Relaxed point defects in CdZn7O8 (Cm)

Each is one defect in a periodic cell, named by the atoms that it adds and removes. Nearby atoms may have rearranged, and its site needn't be the most stable one. Unless it was free, the lattice is the bulk crystal's, which may come from another functional.

One O vacancy (Cd4O31Zn28), relaxed in r2SCAN:
63
Lattice="-5.2693 6.549 5.6782 5.2693 6.549 -5.6782 -0.0268 -26.1962 -11.381" pbc="T T T"
Zn 2.689 -19.662 -13.299
Zn 2.553 -16.383 -13.298
O 4.642 -13.117 -13.275
Zn -0.02 -23.015 -11.353
O 2.003 -16.381 -11.383
Zn -0.02 -16.308 -11.378
O 2.039 -13.083 -11.38
Cd -0.168 -25.775 -11.146
O -0.668 -21.457 -10.378
O -0.67 -17.885 -10.371
O -0.651 -14.721 -10.414
Zn 2.637 -11.47 -10.413
Zn 2.646 -8.193 -10.395
O 4.598 -5.016 -10.328
Zn -0.042 -11.484 -8.686
Zn -0.013 -14.746 -8.563
Zn -0.018 -18.005 -8.527
O 1.952 -11.442 -8.535
Zn -0.004 -8.207 -8.534
O 1.985 -8.202 -8.515
O 1.978 -4.905 -8.515
O -0.739 -9.888 -7.806
O -0.738 -16.362 -7.717
O 4.536 -0.004 -7.725
Zn -2.641 -19.65 -7.575
Zn -2.713 -16.372 -7.61
O -0.584 -13.083 -7.602
Zn 2.605 -6.554 -7.584
Zn 2.707 -3.286 -7.611
Cd 0.001 -9.842 -5.767
O -3.276 -16.37 -5.686
O -3.097 -13.104 -5.718
Zn -0.013 -6.561 -5.691
Cd 0.054 -3.254 -5.706
O 2.242 -3.321 -5.677
Zn 0 0.004 -5.683
O 2.025 -0.014 -5.677
Zn -2.643 -11.456 -4.721
Zn -2.696 -8.166 -4.746
O -0.711 -8.104 -4.696
O -0.676 -5.011 -4.688
Zn 2.654 1.633 -4.71
Zn 2.672 4.913 -4.724
O -0.655 -1.523 -4.627
Zn 0.014 -4.928 -2.856
Zn -0.004 4.915 -2.868
O 2.016 8.151 -2.868
O -3.292 -8.223 -2.838
Zn 0.004 -1.581 -2.765
Zn 0.011 1.599 -2.818
O 1.999 1.617 -2.835
O 1.991 4.928 -2.848
Zn -2.707 -6.551 -1.93
Zn -2.571 -3.287 -1.936
O -0.578 -3.285 -1.908
O -0.69 0.021 -1.882
O -0.568 3.27 -1.881
O -3.088 -3.276 -0.028
O -3.275 -0.001 0.004
Cd 0.019 6.534 -0.027
Zn -2.543 1.591 0.964
Zn -2.616 4.908 0.978
O -3.272 4.925 2.847
